Relaxed crystal structures

AcGaO3 (Imma), relaxed in HSE06:
{"group": "Imma", "cell": {"a": 5.567, "b": 7.861, "c": 5.598}, "sites": [["Ga", "4a", 0, 0, 0], ["Ac", "4e", 0, 0.25, 0.5016], ["O", "4e", 0, 0.25, 0.0444], ["O", "8g", 0.25, 0.5232, 0.25]]}

AcGaO3 (Cmcm), relaxed in HSE06:
{"group": "Cmcm", "cell": {"a": 5.725, "b": 13.597, "c": 4.12}, "sites": [["Ga", "4c", 0, 0.0785, 0.25], ["Ac", "4c", 0, 0.3221, 0.25], ["O", "4c", 0, 0.9414, 0.25], ["O", "8g", 0.2476, 0.1675, 0.25]]}
